Relaxed surfaces of Mn3Ga (P63/mmc)

Miller indices refer to the conventional cell with roughly a = 5.1 Å, c = 4.2 Å. A slab's termination, or an adsorbate's site, needn't be the most stable one. Unless it was free, the lattice is the bulk crystal's, which may come from another functional.

A (0001) slab (4 Ga and 12 Mn atoms, net moment 10.7 μB), relaxed in RPBE:
16
Lattice="5.3064 0 0 -2.5648 4.6455 0 0 0 20.8072" pbc="T T F"
Ga 0.186 3.022 6.905
Mn 1.474 0.688 7.131
Mn 2.852 3.023 7.131
Mn 4.167 0.673 7.192
Mn -0.033 1.575 9.298
Ga 2.626 1.582 9.342
Mn -1.312 3.906 9.294
Mn 1.347 3.913 9.298
Mn 1.395 0.733 11.509
Mn 4.053 0.74 11.513
Ga 0.116 3.063 11.465
Mn 2.775 3.07 11.509
Mn -1.425 3.973 13.615
Mn -0.11 1.623 13.676
Mn 1.268 3.958 13.676
Ga 2.555 1.624 13.902

A (0001) slab with N added as an adsorbate (12 Ga, 36 Mn and 1 N atoms, net moment 31.6 μB), relaxed in RPBE with the first 24 atoms held:
49
Lattice="-7.8712 4.6455 0 -0.1769 -9.2909 0 0 0 20.8072" pbc="T T F"
Ga -7.862 -1.624 5.655
Ga -2.555 -1.624 5.655
Ga -5.12 3.022 5.655
Mn -2.632 -6.268 5.881
Mn -6.574 -3.958 5.881
Mn -3.881 -3.973 5.942
Mn -1.268 -3.958 5.881
Mn -5.196 -1.623 5.881
Mn -6.446 0.673 5.942
Mn -3.833 0.688 5.881
Mn -1.14 0.673 5.942
Mn -7.761 3.023 5.881
Mn -0.21 -7.716 8.048
Mn -4.136 -5.378 8.048
Mn -1.489 -5.385 8.044
Mn -2.775 -3.07 8.048
Mn -6.701 -0.733 8.048
Mn -4.053 -0.74 8.044
Mn -1.395 -0.733 8.048
Mn -5.339 1.575 8.048
Mn -6.618 3.906 8.044
Ga -5.422 -3.063 8.092
Ga -0.116 -3.063 8.092
Ga -2.681 1.582 8.092
Mn -2.712 -6.205 10.247
Mn -3.98 -3.905 10.238
Mn -1.348 -3.925 10.236
Ga -7.931 -1.602 10.234
Mn -5.264 -1.569 10.236
Ga -2.608 -1.574 10.234
Mn -6.553 0.726 10.238
Mn -3.927 0.728 10.247
Ga -5.189 3.062 10.227
Mn -6.643 -3.928 10.274
Mn -1.261 0.745 10.28
Mn -7.82 3.069 10.274
Mn -1.579 -5.36 12.346
Mn -4.119 -0.673 12.346
Mn -4.209 -5.325 12.428
Mn -2.821 -3.053 12.398
Mn -6.739 -0.7 12.398
Mn -5.421 1.613 12.428
Mn -6.649 3.924 12.399
Mn -0.263 -7.686 12.467
Mn -1.446 -0.701 12.468
Ga -0.175 -3.094 12.569
Ga -5.424 -2.997 12.569
Ga -2.779 1.64 12.58
N -0.053 0.031 13.414

A (0001) slab with N added as an adsorbate (12 Ga, 36 Mn and 1 N atoms, net moment 31.3 μB), relaxed in RPBE with the first 24 atoms held:
49
Lattice="-7.8712 4.6455 0 -0.1769 -9.2909 0 0 0 20.8072" pbc="T T F"
Ga -7.862 -1.624 5.655
Ga -2.555 -1.624 5.655
Ga -5.12 3.022 5.655
Mn -2.632 -6.268 5.881
Mn -6.574 -3.958 5.881
Mn -3.881 -3.973 5.942
Mn -1.268 -3.958 5.881
Mn -5.196 -1.623 5.881
Mn -6.446 0.673 5.942
Mn -3.833 0.688 5.881
Mn -1.14 0.673 5.942
Mn -7.761 3.023 5.881
Mn -0.21 -7.716 8.048
Mn -4.136 -5.378 8.048
Mn -1.489 -5.385 8.044
Mn -2.775 -3.07 8.048
Mn -6.701 -0.733 8.048
Mn -4.053 -0.74 8.044
Mn -1.395 -0.733 8.048
Mn -5.339 1.575 8.048
Mn -6.618 3.906 8.044
Ga -5.422 -3.063 8.092
Ga -0.116 -3.063 8.092
Ga -2.681 1.582 8.092
Ga -5.363 -6.223 10.218
Mn -3.998 -3.904 10.23
Ga -7.923 -1.587 10.211
Ga -2.627 -1.588 10.218
Mn -3.914 0.728 10.243
Mn -7.835 3.074 10.243
Mn -2.685 -6.208 10.284
Mn -6.676 -3.914 10.255
Mn -1.346 -3.94 10.284
Mn -5.284 -1.555 10.255
Mn -6.558 0.741 10.268
Mn -1.253 0.738 10.268
Mn -4.223 -5.326 12.425
Mn -2.862 -3.02 12.425
Mn -4.184 -0.659 12.352
Mn -1.475 -0.672 12.419
Mn -5.431 1.616 12.419
Mn -6.752 3.981 12.352
Mn -0.255 -7.618 12.46
Mn -1.688 -5.267 12.478
Ga -5.459 -3.042 12.524
Mn -6.809 -0.74 12.46
Ga -0.192 -2.987 12.584
Ga -2.784 1.612 12.584
N -0.335 -6.065 13.412

A (0001) slab with O added as an adsorbate (12 Ga, 36 Mn and 1 O atoms, net moment 31.8 μB), relaxed in RPBE with the first 24 atoms held:
49
Lattice="-7.8712 4.6455 0 -0.1769 -9.2909 0 0 0 20.8072" pbc="T T F"
Ga -7.862 -1.624 5.655
Ga -2.555 -1.624 5.655
Ga -5.12 3.022 5.655
Mn -2.632 -6.268 5.881
Mn -6.574 -3.958 5.881
Mn -3.881 -3.973 5.942
Mn -1.268 -3.958 5.881
Mn -5.196 -1.623 5.881
Mn -6.446 0.673 5.942
Mn -3.833 0.688 5.881
Mn -1.14 0.673 5.942
Mn -7.761 3.023 5.881
Mn -0.21 -7.716 8.048
Mn -4.136 -5.378 8.048
Mn -1.489 -5.385 8.044
Mn -2.775 -3.07 8.048
Mn -6.701 -0.733 8.048
Mn -4.053 -0.74 8.044
Mn -1.395 -0.733 8.048
Mn -5.339 1.575 8.048
Mn -6.618 3.906 8.044
Ga -5.422 -3.063 8.092
Ga -0.116 -3.063 8.092
Ga -2.681 1.582 8.092
Ga -5.358 -6.227 10.222
Mn -3.992 -3.908 10.224
Ga -7.927 -1.585 10.227
Ga -2.622 -1.59 10.222
Mn -3.911 0.72 10.232
Mn -7.827 3.076 10.232
Mn -1.412 -8.557 10.268
Mn -2.681 -6.214 10.278
Mn -6.67 -3.908 10.26
Mn -1.339 -3.941 10.278
Mn -5.286 -1.563 10.26
Mn -6.546 0.727 10.268
Mn -6.901 -5.309 12.344
Mn -4.171 -0.683 12.344
Mn -4.178 -5.349 12.421
Mn -2.82 -3.048 12.421
Mn -1.447 -0.679 12.437
Mn -5.411 1.595 12.437
Mn -0.209 -7.614 12.486
Mn -1.61 -5.314 12.521
Ga -5.406 -3.073 12.545
Mn -6.79 -0.782 12.486
Ga -0.163 -2.986 12.558
Ga -2.771 1.586 12.558
O -0.288 -6.092 13.627

A (0001) slab with O added as an adsorbate (12 Ga, 36 Mn and 1 O atoms, net moment 31.9 μB), relaxed in RPBE with the first 24 atoms held:
49
Lattice="-7.8712 4.6455 0 -0.1769 -9.2909 0 0 0 20.8072" pbc="T T F"
Ga -7.862 -1.624 5.655
Ga -2.555 -1.624 5.655
Ga -5.12 3.022 5.655
Mn -2.632 -6.268 5.881
Mn -6.574 -3.958 5.881
Mn -3.881 -3.973 5.942
Mn -1.268 -3.958 5.881
Mn -5.196 -1.623 5.881
Mn -6.446 0.673 5.942
Mn -3.833 0.688 5.881
Mn -1.14 0.673 5.942
Mn -7.761 3.023 5.881
Mn -0.21 -7.716 8.048
Mn -4.136 -5.378 8.048
Mn -1.489 -5.385 8.044
Mn -2.775 -3.07 8.048
Mn -6.701 -0.733 8.048
Mn -4.053 -0.74 8.044
Mn -1.395 -0.733 8.048
Mn -5.339 1.575 8.048
Mn -6.618 3.906 8.044
Ga -5.422 -3.063 8.092
Ga -0.116 -3.063 8.092
Ga -2.681 1.582 8.092
Mn -2.719 -6.205 10.244
Mn -3.981 -3.904 10.238
Mn -1.346 -3.935 10.231
Ga -7.93 -1.607 10.239
Mn -5.254 -1.565 10.231
Ga -2.603 -1.572 10.239
Mn -6.555 0.727 10.238
Mn -3.93 0.734 10.244
Ga -5.197 3.067 10.224
Mn -6.644 -3.919 10.271
Mn -1.263 0.746 10.284
Mn -7.829 3.065 10.271
Mn -1.58 -5.365 12.341
Mn -4.115 -0.669 12.341
Mn -4.211 -5.322 12.42
Mn -2.811 -3.062 12.402
Mn -6.726 -0.705 12.402
Mn -5.424 1.613 12.42
Mn -6.658 3.929 12.413
Mn -0.254 -7.677 12.503
Mn -1.45 -0.713 12.503
Ga -0.17 -3.118 12.56
Ga -5.401 -2.99 12.56
Ga -2.794 1.649 12.577
O -0.045 0.027 13.555

A (0001) slab (12 Ga and 36 Mn atoms, net moment 32.4 μB), relaxed in RPBE with the first 24 atoms held:
48
Lattice="-7.8712 4.6455 0 -0.1769 -9.2909 0 0 0 20.8072" pbc="T T F"
Ga -7.862 -1.624 5.655
Ga -2.555 -1.624 5.655
Ga -5.12 3.022 5.655
Mn -2.632 -6.268 5.881
Mn -6.574 -3.958 5.881
Mn -3.881 -3.973 5.942
Mn -1.268 -3.958 5.881
Mn -5.196 -1.623 5.881
Mn -6.446 0.673 5.942
Mn -3.833 0.688 5.881
Mn -1.14 0.673 5.942
Mn -7.761 3.023 5.881
Mn -0.21 -7.716 8.048
Mn -4.136 -5.378 8.048
Mn -1.489 -5.385 8.044
Mn -2.775 -3.07 8.048
Mn -6.701 -0.733 8.048
Mn -4.053 -0.74 8.044
Mn -1.395 -0.733 8.048
Mn -5.339 1.575 8.048
Mn -6.618 3.906 8.044
Ga -5.422 -3.063 8.092
Ga -0.116 -3.063 8.092
Ga -2.681 1.582 8.092
Ga -7.928 -1.585 10.221
Ga -2.622 -1.584 10.216
Ga -5.187 3.061 10.216
Mn -1.422 -8.554 10.26
Mn -2.706 -6.222 10.258
Mn -6.652 -3.917 10.257
Mn -3.987 -3.911 10.255
Mn -1.344 -3.915 10.258
Mn -5.269 -1.574 10.257
Mn -6.553 0.734 10.26
Mn -3.907 0.73 10.257
Mn -7.834 3.068 10.257
Mn -0.27 -7.681 12.437
Mn -4.197 -5.345 12.422
Mn -1.581 -5.331 12.369
Mn -2.833 -3.033 12.422
Mn -6.761 -0.697 12.437
Mn -4.151 -0.682 12.365
Mn -1.461 -0.699 12.427
Mn -5.401 1.617 12.427
Mn -6.716 3.963 12.365
Ga -5.469 -3.036 12.634
Ga -0.167 -3.034 12.637
Ga -2.732 1.613 12.637
